Relaxed structures from a DFT study of the fcc Cu(111) / 4 atomic planes of bcc Nb(110) / fcc Cu(111) junction

They can include metastable forms and reference structures, such as a clean host or a free molecule. Learned potentials proposed many of the starting structures, and made any amorphous part.

The stack (Cu140Nb40), relaxed in r2SCAN under constraints:
180
Lattice="8.6998 0 0 2.3074 8.8964 0 0 0 42" pbc="T T F"
Cu 2.976 0.09 6.5
Cu 7.326 0.09 6.5
Cu 0.82 1.361 6.5
Cu 5.17 1.361 6.5
Cu 3.014 2.632 6.5
Cu 7.363 2.632 6.5
Cu 5.207 3.903 6.5
Cu 9.557 3.903 6.5
Cu 3.051 5.173 6.5
Cu 7.401 5.173 6.5
Cu 5.245 6.444 6.5
Cu 9.595 6.444 6.5
Cu 3.089 7.715 6.5
Cu 7.439 7.715 6.5
Cu 1.511 0.072 8.565
Cu 5.861 0.072 8.565
Cu 3.704 1.343 8.565
Cu 8.054 1.343 8.565
Cu 1.548 2.614 8.565
Cu 5.898 2.614 8.565
Cu 3.742 3.885 8.565
Cu 8.092 3.885 8.565
Cu 1.586 5.156 8.565
Cu 5.936 5.156 8.565
Cu 3.78 6.426 8.565
Cu 8.13 6.426 8.565
Cu 5.974 7.697 8.565
Cu 10.324 7.697 8.565
Cu 0.065 0.066 10.602
Cu 4.415 0.065 10.601
Cu 2.247 1.34 10.626
Cu 6.6 1.336 10.623
Cu 8.786 2.601 10.642
Cu 2.277 3.856 10.646
Cu 4.471 5.108 10.619
Cu 8.824 5.127 10.646
Cu 2.329 6.399 10.626
Cu 6.676 6.385 10.597
Cu 4.528 7.68 10.601
Cu 8.884 7.675 10.592
Cu 4.433 2.595 10.66
Cu 6.622 3.858 10.66
Cu 7.309 0.036 12.635
Cu 2.966 0.077 12.636
Cu 5.193 6.345 12.609
Cu 7.414 7.635 12.582
Cu 3.065 7.702 12.638
Cu 0.795 1.314 12.71
Cu 5.166 1.316 12.709
Cu 7.349 2.579 12.744
Cu 9.525 3.848 12.743
Cu 3.004 5.1 12.7
Cu 7.335 5.1 12.739
Cu 9.546 6.399 12.684
Cu 2.975 2.566 12.783
Cu 5.151 3.82 12.794
Cu 5.941 7.614 14.524
Cu 3.727 6.477 14.637
Cu 8.163 8.779 14.639
Cu 10.323 7.657 14.743
Cu 1.629 0.051 14.783
Cu 8.041 1.171 14.781
Cu 1.533 5.224 14.778
Cu 7.998 6.359 14.807
Cu 3.863 1.282 14.875
Cu 1.457 2.511 14.873
Cu 6.013 2.563 14.89
Cu 3.568 3.836 14.917
Cu 8.108 3.894 14.852
Cu 5.744 5.113 14.895
Nb 5.921 0.641 17.099
Nb 8.113 2.376 17.139
Nb 1.608 4.088 17.145
Nb 3.827 5.833 17.11
Nb 9.273 6.799 17.116
Nb 6.035 7.696 17.054
Nb 2.736 8.568 17.112
Nb 2.605 1.456 17.16
Nb 4.844 3.231 17.175
Nb 7.085 5.015 17.162
Nb 7.539 0.143 19.435
Nb 5.442 5.465 19.445
Nb 2.184 6.341 19.429
Nb 7.644 7.27 19.412
Nb 4.384 8.11 19.421
Nb 4.271 1.003 19.454
Nb 1.032 1.893 19.466
Nb 6.475 2.799 19.476
Nb 3.235 3.662 19.475
Nb 8.683 4.579 19.459
Nb 9.261 6.819 21.745
Nb 6.021 7.684 21.747
Nb 5.914 0.583 21.776
Nb 2.646 1.436 21.794
Nb 8.109 2.369 21.802
Nb 4.851 3.212 21.806
Nb 1.61 4.134 21.785
Nb 7.052 5.022 21.765
Nb 3.812 5.898 21.755
Nb 2.761 8.58 21.761
Nb 7.665 7.246 24.047
Nb 7.584 0.129 24.072
Nb 4.26 0.944 24.137
Nb 1.051 1.911 24.116
Nb 3.217 3.681 24.094
Nb 8.668 4.645 24.096
Nb 5.416 5.468 24.053
Nb 2.187 6.377 24.074
Nb 4.378 8.09 24.089
Nb 6.452 2.813 24.161
Cu 6.767 5.248 26.31
Cu 8.924 6.539 26.307
Cu 6.479 7.813 26.331
Cu 6.341 0.177 26.369
Cu 4.532 4.002 26.389
Cu 2.269 5.153 26.422
Cu 4.379 6.488 26.361
Cu 2.331 7.869 26.364
Cu 2.153 0.31 26.468
Cu 8.594 1.414 26.458
Cu 2.221 2.716 26.471
Cu 8.791 3.874 26.543
Cu 4.358 1.572 26.618
Cu 6.58 2.718 26.689
Cu 7.354 6.543 28.421
Cu 5.036 0.147 28.53
Cu 0.705 0.154 28.529
Cu 2.97 3.974 28.525
Cu 5.174 5.268 28.466
Cu 9.502 5.26 28.505
Cu 2.98 6.516 28.476
Cu 5.157 7.786 28.483
Cu 9.53 7.793 28.452
Cu 2.894 1.438 28.6
Cu 7.239 1.388 28.594
Cu 0.75 2.67 28.573
Cu 5.104 2.738 28.64
Cu 7.319 4.019 28.592
Cu 3.599 0.133 30.604
Cu 7.953 0.128 30.603
Cu 1.435 1.406 30.621
Cu 5.786 1.406 30.623
Cu 3.627 2.695 30.628
Cu 7.982 2.689 30.614
Cu 1.483 3.967 30.589
Cu 5.837 3.984 30.62
Cu 3.688 5.238 30.572
Cu 8.039 5.254 30.594
Cu 5.887 6.506 30.558
Cu 10.231 6.505 30.574
Cu 3.721 7.762 30.583
Cu 8.075 7.766 30.567
Cu 2.147 0.126 32.655
Cu 6.496 0.126 32.655
Cu 4.34 1.397 32.655
Cu 8.69 1.397 32.655
Cu 2.184 2.668 32.655
Cu 6.534 2.668 32.655
Cu 4.378 3.939 32.655
Cu 8.728 3.939 32.655
Cu 2.222 5.21 32.655
Cu 6.572 5.21 32.655
Cu 4.416 6.481 32.655
Cu 8.766 6.481 32.655
Cu 2.26 7.752 32.655
Cu 6.61 7.752 32.655
Cu 0.681 0.108 34.72
Cu 5.031 0.108 34.72
Cu 2.875 1.379 34.72
Cu 7.225 1.379 34.72
Cu 0.719 2.65 34.72
Cu 5.069 2.65 34.72
Cu 2.913 3.921 34.72
Cu 7.263 3.921 34.72
Cu 5.107 5.192 34.72
Cu 9.457 5.192 34.72
Cu 2.951 6.463 34.72
Cu 7.301 6.463 34.72
Cu 5.145 7.734 34.72
Cu 9.495 7.734 34.72

The stack (Cu140Nb40), relaxed in r2SCAN under constraints:
180
Lattice="8.6998 0 0 2.3074 8.8964 0 0 0 42" pbc="T T F"
Cu 2.976 0.09 6.5
Cu 7.326 0.09 6.5
Cu 0.82 1.361 6.5
Cu 5.17 1.361 6.5
Cu 3.014 2.632 6.5
Cu 7.363 2.632 6.5
Cu 5.207 3.903 6.5
Cu 9.557 3.903 6.5
Cu 3.051 5.173 6.5
Cu 7.401 5.173 6.5
Cu 5.245 6.444 6.5
Cu 9.595 6.444 6.5
Cu 3.089 7.715 6.5
Cu 7.439 7.715 6.5
Cu 1.511 0.072 8.565
Cu 5.861 0.072 8.565
Cu 3.704 1.343 8.565
Cu 8.054 1.343 8.565
Cu 1.548 2.614 8.565
Cu 5.898 2.614 8.565
Cu 3.742 3.885 8.565
Cu 8.092 3.885 8.565
Cu 1.586 5.156 8.565
Cu 5.936 5.156 8.565
Cu 3.78 6.426 8.565
Cu 8.13 6.426 8.565
Cu 5.974 7.697 8.565
Cu 10.324 7.697 8.565
Cu 0.065 0.062 10.598
Cu 4.417 0.061 10.599
Cu 2.252 1.335 10.617
Cu 6.598 1.34 10.618
Cu 4.437 2.602 10.637
Cu 6.627 3.859 10.648
Cu 4.47 5.125 10.649
Cu 8.819 5.109 10.627
Cu 2.321 6.379 10.6
Cu 6.676 6.396 10.632
Cu 4.531 7.669 10.592
Cu 8.876 7.675 10.606
Cu 8.783 2.598 10.654
Cu 2.271 3.857 10.663
Cu 2.957 0.027 12.619
Cu 7.31 0.079 12.626
Cu 9.539 6.344 12.629
Cu 3.054 7.623 12.578
Cu 7.408 7.692 12.648
Cu 0.814 1.32 12.691
Cu 5.145 1.312 12.691
Cu 3 2.576 12.739
Cu 5.178 3.845 12.746
Cu 7.356 5.102 12.717
Cu 5.188 6.387 12.696
Cu 7.327 2.569 12.77
Cu 9.504 3.819 12.801
Cu 2.984 5.093 12.755
Cu 10.279 7.647 14.53
Cu 3.801 8.79 14.599
Cu 8.068 6.487 14.678
Cu 5.934 7.642 14.749
Cu 5.953 0.048 14.764
Cu 3.698 1.152 14.751
Cu 5.89 5.205 14.801
Cu 3.625 6.357 14.83
Cu 8.207 1.287 14.854
Cu 1.679 2.546 14.893
Cu 5.829 2.488 14.858
Cu 7.935 3.821 14.915
Cu 3.78 3.869 14.862
Cu 1.392 5.114 14.912
Nb 1.579 0.503 17.084
Nb 3.772 2.26 17.135
Nb 5.969 3.978 17.149
Nb 8.186 5.711 17.123
Nb 4.937 6.674 17.125
Nb 10.398 7.534 17.056
Nb 7.098 8.436 17.104
Nb 6.959 1.318 17.151
Nb 9.189 3.103 17.176
Nb 2.741 4.888 17.169
Nb 8.628 0.862 19.445
Nb 6.543 6.219 19.446
Nb 3.302 7.14 19.435
Nb 8.741 7.976 19.433
Nb 5.497 8.894 19.438
Nb 5.384 1.753 19.451
Nb 2.13 2.666 19.46
Nb 7.594 3.539 19.459
Nb 4.342 4.457 19.46
Nb 9.807 5.35 19.456
Nb 1.564 0.441 21.778
Nb 6.998 1.307 21.768
Nb 3.763 2.202 21.763
Nb 9.21 3.118 21.763
Nb 5.974 3.991 21.761
Nb 2.721 4.906 21.77
Nb 8.177 5.796 21.776
Nb 4.917 6.663 21.784
Nb 10.372 7.581 21.789
Nb 7.112 8.416 21.788
Nb 7.61 3.556 24.046
Nb 8.621 0.95 24.104
Nb 5.361 1.77 24.056
Nb 2.137 2.685 24.074
Nb 4.335 4.403 24.085
Nb 9.845 5.341 24.068
Nb 6.531 6.155 24.134
Nb 3.317 7.12 24.116
Nb 5.477 8.881 24.101
Nb 8.721 8.014 24.169
Cu 6.704 1.579 26.316
Cu 8.865 2.868 26.308
Cu 6.42 4.143 26.328
Cu 4.464 0.337 26.401
Cu 2.205 1.482 26.426
Cu 4.32 2.818 26.361
Cu 2.271 4.199 26.361
Cu 8.585 5.409 26.36
Cu 4.396 5.537 26.463
Cu 2.133 6.646 26.452
Cu 4.456 7.946 26.476
Cu 8.721 0.206 26.556
Cu 6.594 6.803 26.613
Cu 8.815 7.95 26.698
Cu 7.29 2.874 28.423
Cu 9.466 4.125 28.448
Cu 2.903 0.304 28.531
Cu 0.737 1.591 28.509
Cu 5.109 1.599 28.473
Cu 2.916 2.847 28.476
Cu 5.094 4.117 28.481
Cu 2.948 5.381 28.526
Cu 7.279 5.374 28.525
Cu 7.252 0.349 28.6
Cu 9.482 6.614 28.594
Cu 5.135 6.664 28.6
Cu 2.99 7.894 28.578
Cu 7.342 7.963 28.645
Cu 1.416 0.296 30.592
Cu 5.77 0.313 30.624
Cu 3.622 1.568 30.574
Cu 7.973 1.584 30.597
Cu 1.466 2.835 30.575
Cu 5.821 2.836 30.56
Cu 3.657 4.092 30.583
Cu 8.01 4.096 30.566
Cu 1.495 5.353 30.602
Cu 5.842 5.358 30.603
Cu 3.676 6.63 30.622
Cu 8.028 6.63 30.624
Cu 5.868 7.919 30.631
Cu 10.224 7.913 30.618
Cu 4.312 0.267 32.657
Cu 8.662 0.267 32.657
Cu 2.156 1.538 32.657
Cu 6.506 1.538 32.657
Cu 4.35 2.809 32.657
Cu 8.7 2.809 32.657
Cu 2.194 4.08 32.657
Cu 6.544 4.08 32.657
Cu 4.388 5.351 32.657
Cu 8.738 5.351 32.657
Cu 2.232 6.621 32.657
Cu 6.582 6.621 32.657
Cu 4.426 7.892 32.657
Cu 8.776 7.892 32.657
Cu 2.847 0.249 34.722
Cu 7.197 0.249 34.722
Cu 0.691 1.52 34.722
Cu 5.041 1.52 34.722
Cu 2.885 2.791 34.722
Cu 7.235 2.791 34.722
Cu 5.079 4.062 34.722
Cu 9.429 4.062 34.722
Cu 2.923 5.333 34.722
Cu 7.273 5.333 34.722
Cu 5.117 6.603 34.722
Cu 9.467 6.603 34.722
Cu 2.961 7.874 34.722
Cu 7.311 7.874 34.722

The stack (Cu140Nb40), relaxed in r2SCAN under constraints:
180
Lattice="8.6998 0 0 2.3074 8.8964 0 0 0 42" pbc="T T F"
Cu 2.976 0.09 6.5
Cu 7.326 0.09 6.5
Cu 0.82 1.361 6.5
Cu 5.17 1.361 6.5
Cu 3.014 2.632 6.5
Cu 7.363 2.632 6.5
Cu 5.207 3.903 6.5
Cu 9.557 3.903 6.5
Cu 3.051 5.173 6.5
Cu 7.401 5.173 6.5
Cu 5.245 6.444 6.5
Cu 9.595 6.444 6.5
Cu 3.089 7.715 6.5
Cu 7.439 7.715 6.5
Cu 1.511 0.072 8.565
Cu 5.861 0.072 8.565
Cu 3.704 1.343 8.565
Cu 8.054 1.343 8.565
Cu 1.548 2.614 8.565
Cu 5.898 2.614 8.565
Cu 3.742 3.885 8.565
Cu 8.092 3.885 8.565
Cu 1.586 5.156 8.565
Cu 5.936 5.156 8.565
Cu 3.78 6.426 8.565
Cu 8.13 6.426 8.565
Cu 5.974 7.697 8.565
Cu 10.324 7.697 8.565
Cu 0.065 0.069 10.607
Cu 4.418 0.065 10.605
Cu 2.248 1.335 10.638
Cu 6.602 1.335 10.627
Cu 8.789 2.597 10.644
Cu 2.28 3.849 10.64
Cu 4.476 5.107 10.611
Cu 8.831 5.126 10.641
Cu 2.334 6.4 10.618
Cu 6.685 6.39 10.596
Cu 4.533 7.683 10.597
Cu 8.887 7.68 10.596
Cu 4.434 2.592 10.663
Cu 6.627 3.857 10.656
Cu 5.203 6.343 12.593
Cu 7.424 7.643 12.598
Cu 3.079 7.706 12.625
Cu 7.314 0.042 12.657
Cu 2.98 0.066 12.651
Cu 0.8 1.312 12.735
Cu 5.173 1.31 12.718
Cu 7.352 2.578 12.74
Cu 9.527 3.842 12.735
Cu 3.006 5.085 12.673
Cu 7.346 5.109 12.722
Cu 9.562 6.41 12.669
Cu 2.978 2.559 12.799
Cu 5.154 3.822 12.783
Cu 5.945 7.564 14.546
Cu 3.729 6.434 14.589
Cu 1.53 5.224 14.743
Cu 10.38 7.676 14.736
Cu 8.175 8.774 14.689
Cu 1.664 0.046 14.796
Cu 8.038 1.194 14.819
Cu 8.089 3.908 14.828
Cu 8.049 6.37 14.782
Cu 3.874 1.272 14.876
Cu 1.45 2.533 14.901
Cu 5.997 2.571 14.868
Cu 3.581 3.844 14.929
Cu 5.78 5.105 14.88
Nb 5.992 0.795 17.116
Nb 8.183 2.521 17.148
Nb 1.695 4.242 17.145
Nb 7.164 5.196 17.147
Nb 3.922 6.016 17.09
Nb 9.332 6.961 17.101
Nb 6.12 7.893 17.06
Nb 2.789 8.731 17.122
Nb 2.681 1.625 17.169
Nb 4.936 3.408 17.173
Nb 7.609 0.285 19.442
Nb 4.345 1.171 19.45
Nb 5.523 5.649 19.447
Nb 2.263 6.503 19.435
Nb 7.719 7.426 19.434
Nb 4.455 8.265 19.433
Nb 1.108 2.052 19.459
Nb 6.559 2.978 19.456
Nb 3.321 3.848 19.467
Nb 8.768 4.753 19.453
Nb 5.973 0.727 21.757
Nb 2.733 1.603 21.765
Nb 8.186 2.529 21.758
Nb 4.95 3.403 21.771
Nb 1.689 4.304 21.776
Nb 7.15 5.21 21.785
Nb 3.884 6.058 21.786
Nb 9.342 6.983 21.79
Nb 6.082 7.827 21.78
Nb 2.835 8.732 21.772
Nb 6.607 2.954 24.049
Nb 7.588 0.349 24.083
Nb 4.35 1.171 24.052
Nb 1.111 2.078 24.07
Nb 3.305 3.798 24.095
Nb 8.828 4.744 24.085
Nb 5.481 5.57 24.149
Nb 2.287 6.526 24.123
Nb 7.667 7.441 24.149
Nb 4.447 8.286 24.087
Cu 5.749 0.872 26.293
Cu 7.896 2.17 26.303
Cu 1.268 0.799 26.413
Cu 3.365 2.136 26.369
Cu 5.47 3.449 26.351
Cu 1.31 3.504 26.374
Cu 7.658 4.684 26.411
Cu 5.843 8.513 26.361
Cu 3.465 4.834 26.494
Cu 9.927 5.928 26.483
Cu 3.559 7.233 26.459
Cu 10.12 8.398 26.51
Cu 5.695 6.079 26.642
Cu 7.919 7.222 26.663
Cu 6.359 2.163 28.419
Cu 4.182 0.892 28.452
Cu 8.511 0.883 28.495
Cu 1.987 2.142 28.483
Cu 4.163 3.41 28.499
Cu 8.537 3.41 28.466
Cu 2.022 4.673 28.546
Cu 4.291 8.498 28.513
Cu 6.351 4.662 28.554
Cu 8.557 5.908 28.6
Cu 4.216 5.964 28.608
Cu 2.073 7.196 28.564
Cu 6.434 7.267 28.633
Cu 8.64 8.539 28.572
Cu 2.706 0.861 30.569
Cu 7.054 0.874 30.589
Cu 4.901 2.127 30.558
Cu 9.245 2.125 30.576
Cu 2.734 3.385 30.591
Cu 7.088 3.386 30.575
Cu 9.272 4.648 30.609
Cu 4.918 4.654 30.612
Cu 2.756 5.93 30.622
Cu 7.108 5.929 30.625
Cu 4.953 7.219 30.626
Cu 9.306 7.212 30.61
Cu 2.808 8.488 30.585
Cu 7.163 8.506 30.616
Cu 1.242 0.833 32.656
Cu 5.592 0.833 32.656
Cu 3.436 2.104 32.656
Cu 7.785 2.104 32.656
Cu 1.28 3.375 32.656
Cu 5.629 3.375 32.656
Cu 3.473 4.646 32.656
Cu 7.823 4.646 32.656
Cu 5.667 5.917 32.656
Cu 10.017 5.917 32.656
Cu 3.511 7.187 32.656
Cu 7.861 7.187 32.656
Cu 5.705 8.458 32.656
Cu 10.055 8.458 32.656
Cu 4.126 0.815 34.721
Cu 8.476 0.815 34.721
Cu 1.97 2.086 34.721
Cu 6.32 2.086 34.721
Cu 4.164 3.357 34.721
Cu 8.514 3.357 34.721
Cu 2.008 4.628 34.721
Cu 6.358 4.628 34.721
Cu 4.202 5.899 34.721
Cu 8.552 5.899 34.721
Cu 2.046 7.169 34.721
Cu 6.396 7.169 34.721
Cu 4.24 8.44 34.721
Cu 8.59 8.44 34.721

The stack (Cu139Nb40), relaxed in r2SCAN under constraints:
179
Lattice="8.6998 0 0 2.3074 8.8964 0 0 0 42" pbc="T T F"
Cu 2.976 0.09 6.5
Cu 7.326 0.09 6.5
Cu 0.82 1.361 6.5
Cu 5.17 1.361 6.5
Cu 3.014 2.632 6.5
Cu 7.363 2.632 6.5
Cu 5.207 3.903 6.5
Cu 9.557 3.903 6.5
Cu 3.051 5.173 6.5
Cu 7.401 5.173 6.5
Cu 5.245 6.444 6.5
Cu 9.595 6.444 6.5
Cu 3.089 7.715 6.5
Cu 7.439 7.715 6.5
Cu 1.511 0.072 8.565
Cu 5.861 0.072 8.565
Cu 3.704 1.343 8.565
Cu 8.054 1.343 8.565
Cu 1.548 2.614 8.565
Cu 5.898 2.614 8.565
Cu 3.742 3.885 8.565
Cu 8.092 3.885 8.565
Cu 1.586 5.156 8.565
Cu 5.936 5.156 8.565
Cu 3.78 6.426 8.565
Cu 8.13 6.426 8.565
Cu 5.974 7.697 8.565
Cu 10.324 7.697 8.565
Cu 0.066 0.059 10.592
Cu 4.416 0.061 10.61
Cu 2.263 1.327 10.63
Cu 6.605 1.336 10.606
Cu 4.442 2.604 10.643
Cu 8.801 2.592 10.631
Cu 2.292 3.861 10.64
Cu 6.629 3.853 10.645
Cu 4.485 5.131 10.644
Cu 8.826 5.117 10.631
Cu 2.325 6.4 10.621
Cu 6.674 6.385 10.613
Cu 4.538 7.678 10.627
Cu 8.874 7.67 10.587
Cu 7.3 0.026 12.603
Cu 7.387 7.631 12.607
Cu 3.069 7.695 12.632
Cu 3.009 0.041 12.699
Cu 0.82 1.285 12.686
Cu 5.174 1.325 12.682
Cu 7.369 2.569 12.713
Cu 9.543 3.839 12.719
Cu 3.017 5.124 12.7
Cu 7.335 5.088 12.717
Cu 5.235 6.4 12.713
Cu 9.52 6.388 12.661
Cu 2.99 2.56 12.752
Cu 5.157 3.83 12.773
Cu 8.128 8.781 14.589
Cu 8.066 1.145 14.724
Cu 1.5 5.234 14.75
Cu 3.733 6.513 14.65
Cu 10.284 7.646 14.683
Cu 1.706 0.005 14.754
Cu 3.865 1.307 14.829
Cu 1.462 2.484 14.818
Cu 6.036 2.537 14.848
Cu 8.11 3.9 14.814
Cu 7.854 6.4 14.76
Cu 3.539 3.853 14.869
Cu 5.706 5.097 14.86
Nb 5.96 7.623 16.757
Nb 5.868 0.564 17.031
Nb 9.208 6.746 17.023
Nb 2.719 8.488 17.024
Nb 2.563 1.382 17.088
Nb 8.072 2.313 17.076
Nb 4.81 3.164 17.103
Nb 1.559 4.029 17.087
Nb 7.054 4.964 17.092
Nb 3.776 5.762 17.061
Nb 4.223 0.911 19.346
Nb 7.581 7.203 19.31
Nb 4.353 8.024 19.309
Nb 7.495 0.05 19.357
Nb 0.983 1.814 19.374
Nb 6.431 2.734 19.378
Nb 3.204 3.601 19.39
Nb 8.652 4.53 19.379
Nb 5.408 5.414 19.357
Nb 2.136 6.291 19.364
Nb 5.85 0.467 21.67
Nb 2.605 1.364 21.667
Nb 8.058 2.281 21.667
Nb 4.826 3.154 21.687
Nb 1.577 4.076 21.681
Nb 7.037 4.97 21.68
Nb 3.772 5.846 21.685
Nb 9.23 6.751 21.708
Nb 5.964 7.594 21.681
Nb 2.712 8.508 21.697
Nb 7.428 0.109 24.016
Nb 4.224 0.928 23.967
Nb 0.976 1.866 23.974
Nb 6.465 2.715 23.956
Nb 3.193 3.591 23.985
Nb 8.723 4.496 23.973
Nb 5.37 5.336 24.023
Nb 2.212 6.295 24.027
Nb 4.357 8.067 24.018
Nb 7.533 7.149 24.069
Cu 5.705 0.922 26.218
Cu 7.884 2.195 26.186
Cu 1.319 3.504 26.23
Cu 3.413 2.157 26.305
Cu 5.497 3.493 26.285
Cu 3.452 4.843 26.33
Cu 7.639 4.759 26.306
Cu 5.78 8.545 26.313
Cu 1.295 0.833 26.36
Cu 9.864 5.966 26.388
Cu 3.472 7.244 26.399
Cu 5.666 6.143 26.466
Cu 10.127 8.489 26.484
Cu 7.915 7.347 26.572
Cu 6.35 2.207 28.335
Cu 8.528 3.464 28.342
Cu 4.165 0.923 28.388
Cu 8.507 0.945 28.43
Cu 1.982 2.191 28.393
Cu 4.155 3.456 28.405
Cu 2.01 4.713 28.416
Cu 6.335 4.719 28.439
Cu 4.264 8.525 28.444
Cu 4.201 5.991 28.482
Cu 8.531 5.964 28.498
Cu 2.044 7.229 28.494
Cu 6.409 7.294 28.523
Cu 8.629 8.592 28.511
Cu 2.686 0.904 30.483
Cu 7.039 0.923 30.508
Cu 4.887 2.171 30.469
Cu 9.232 2.178 30.484
Cu 2.721 3.432 30.492
Cu 7.077 3.435 30.47
Cu 4.907 4.698 30.511
Cu 9.262 4.694 30.5
Cu 2.746 5.966 30.522
Cu 7.092 5.971 30.529
Cu 4.936 7.252 30.527
Cu 9.289 7.251 30.526
Cu 2.789 8.53 30.502
Cu 7.141 8.541 30.524
Cu 1.227 0.876 32.561
Cu 5.577 0.876 32.561
Cu 3.421 2.147 32.561
Cu 7.771 2.147 32.561
Cu 1.265 3.417 32.561
Cu 5.615 3.417 32.561
Cu 3.459 4.688 32.561
Cu 7.809 4.688 32.561
Cu 5.653 5.959 32.561
Cu 10.003 5.959 32.561
Cu 3.497 7.23 32.561
Cu 7.847 7.23 32.561
Cu 5.691 8.501 32.561
Cu 10.04 8.501 32.561
Cu 4.112 0.858 34.627
Cu 8.462 0.858 34.627
Cu 1.956 2.129 34.627
Cu 6.306 2.129 34.627
Cu 4.15 3.399 34.627
Cu 8.5 3.399 34.627
Cu 1.994 4.67 34.627
Cu 6.344 4.67 34.627
Cu 4.188 5.941 34.627
Cu 8.538 5.941 34.627
Cu 2.032 7.212 34.627
Cu 6.381 7.212 34.627
Cu 4.225 8.483 34.627
Cu 8.575 8.483 34.627

The stack (Cu138Nb40), relaxed in r2SCAN under constraints:
178
Lattice="8.6998 0 0 2.3074 8.8964 0 0 0 42" pbc="T T F"
Cu 2.976 0.09 6.5
Cu 7.326 0.09 6.5
Cu 0.82 1.361 6.5
Cu 5.17 1.361 6.5
Cu 3.014 2.632 6.5
Cu 7.363 2.632 6.5
Cu 5.207 3.903 6.5
Cu 9.557 3.903 6.5
Cu 3.051 5.173 6.5
Cu 7.401 5.173 6.5
Cu 5.245 6.444 6.5
Cu 9.595 6.444 6.5
Cu 3.089 7.715 6.5
Cu 7.439 7.715 6.5
Cu 1.511 0.072 8.565
Cu 5.861 0.072 8.565
Cu 3.704 1.343 8.565
Cu 8.054 1.343 8.565
Cu 1.548 2.614 8.565
Cu 5.898 2.614 8.565
Cu 3.742 3.885 8.565
Cu 8.092 3.885 8.565
Cu 1.586 5.156 8.565
Cu 5.936 5.156 8.565
Cu 3.78 6.426 8.565
Cu 8.13 6.426 8.565
Cu 5.974 7.697 8.565
Cu 10.324 7.697 8.565
Cu 4.4 0.044 10.581
Cu 0.07 0.053 10.628
Cu 2.252 1.336 10.602
Cu 6.61 1.319 10.598
Cu 4.449 2.592 10.609
Cu 8.798 2.602 10.628
Cu 2.283 3.868 10.641
Cu 6.645 3.856 10.629
Cu 4.467 5.111 10.628
Cu 8.841 5.14 10.649
Cu 6.664 6.385 10.619
Cu 4.508 7.659 10.607
Cu 8.865 7.669 10.632
Cu 2.324 6.41 10.667
Cu 2.908 0.023 12.598
Cu 5.16 1.261 12.616
Cu 7.345 7.67 12.647
Cu 7.337 0.03 12.655
Cu 0.838 1.319 12.691
Cu 7.35 2.521 12.703
Cu 3.026 2.573 12.688
Cu 5.2 3.823 12.697
Cu 9.515 3.821 12.741
Cu 2.975 5.104 12.749
Cu 7.376 5.101 12.696
Cu 5.146 6.357 12.663
Cu 9.563 6.431 12.765
Cu 3.058 7.704 12.755
Cu 3.731 1.083 14.622
Cu 5.828 2.399 14.724
Cu 5.865 5.181 14.74
Cu 7.942 6.504 14.683
Cu 5.588 7.649 14.693
Cu 8.331 8.842 14.679
Cu 8.279 1.096 14.773
Cu 1.696 2.502 14.796
Cu 7.898 3.717 14.811
Cu 3.792 3.851 14.81
Cu 9.966 5.071 14.829
Cu 3.376 6.427 14.811
Nb 1.49 0.167 16.699
Nb 10.183 7.355 16.7
Nb 6.985 8.208 16.927
Nb 6.865 1.131 16.992
Nb 3.622 2.035 16.991
Nb 9.089 2.83 17.03
Nb 5.847 3.766 17.019
Nb 2.586 4.672 17.041
Nb 8.074 5.478 17.01
Nb 4.81 6.388 17.003
Nb 8.523 0.601 19.204
Nb 3.159 6.903 19.218
Nb 8.622 7.758 19.22
Nb 5.366 8.647 19.216
Nb 5.262 1.524 19.276
Nb 1.999 2.405 19.274
Nb 7.481 3.314 19.314
Nb 4.21 4.212 19.323
Nb 9.692 5.115 19.286
Nb 6.425 5.994 19.299
Nb 1.437 0.176 21.555
Nb 6.88 1.089 21.569
Nb 3.641 1.954 21.573
Nb 9.094 2.868 21.591
Nb 5.854 3.763 21.625
Nb 2.593 4.656 21.61
Nb 8.061 5.571 21.613
Nb 4.804 6.417 21.61
Nb 10.249 7.345 21.577
Nb 6.99 8.195 21.582
Nb 8.497 0.665 23.879
Nb 5.309 1.523 23.873
Nb 1.999 2.385 23.891
Nb 7.556 3.313 23.889
Nb 4.173 4.137 23.943
Nb 9.74 5.12 23.921
Nb 3.192 6.889 23.911
Nb 8.569 7.822 23.911
Nb 5.37 8.646 23.878
Nb 6.341 5.989 23.97
Cu 6.725 0.91 26.103
Cu 6.865 8.528 26.117
Cu 2.249 0.892 26.213
Cu 4.34 2.216 26.205
Cu 8.853 2.227 26.152
Cu 6.5 3.456 26.239
Cu 4.65 7.259 26.199
Cu 2.305 3.561 26.256
Cu 8.743 4.671 26.298
Cu 2.361 5.959 26.287
Cu 2.453 8.452 26.251
Cu 4.543 4.848 26.396
Cu 8.993 7.187 26.356
Cu 6.789 6.034 26.469
Cu 5.2 0.916 28.244
Cu 0.831 0.899 28.302
Cu 3.005 2.167 28.322
Cu 7.378 2.168 28.266
Cu 9.563 3.422 28.335
Cu 3.122 7.24 28.339
Cu 5.325 8.534 28.285
Cu 9.666 8.545 28.324
Cu 5.189 3.428 28.363
Cu 3.058 4.706 28.393
Cu 7.391 4.671 28.407
Cu 9.605 5.943 28.387
Cu 5.273 6.013 28.429
Cu 7.486 7.302 28.401
Cu 3.738 0.88 30.377
Cu 8.083 0.883 30.392
Cu 1.571 2.14 30.403
Cu 5.927 2.143 30.384
Cu 3.757 3.409 30.423
Cu 8.113 3.403 30.413
Cu 1.598 4.679 30.428
Cu 5.946 4.683 30.437
Cu 3.791 5.965 30.432
Cu 8.144 5.963 30.428
Cu 10.343 7.239 30.404
Cu 5.998 7.253 30.428
Cu 3.847 8.509 30.387
Cu 8.2 8.527 30.41
Cu 2.272 0.856 32.469
Cu 6.621 0.856 32.469
Cu 4.465 2.127 32.469
Cu 8.815 2.127 32.469
Cu 2.309 3.397 32.469
Cu 6.659 3.397 32.469
Cu 4.503 4.668 32.469
Cu 8.853 4.668 32.469
Cu 2.347 5.939 32.469
Cu 6.697 5.939 32.469
Cu 4.541 7.21 32.469
Cu 8.891 7.21 32.469
Cu 2.385 8.481 32.469
Cu 6.735 8.481 32.469
Cu 0.806 0.838 34.534
Cu 5.156 0.838 34.534
Cu 3 2.109 34.534
Cu 7.35 2.109 34.534
Cu 5.194 3.379 34.534
Cu 9.544 3.379 34.534
Cu 3.038 4.65 34.534
Cu 7.388 4.65 34.534
Cu 5.232 5.921 34.534
Cu 9.582 5.921 34.534
Cu 3.076 7.192 34.534
Cu 7.426 7.192 34.534
Cu 5.27 8.463 34.534
Cu 9.62 8.463 34.534
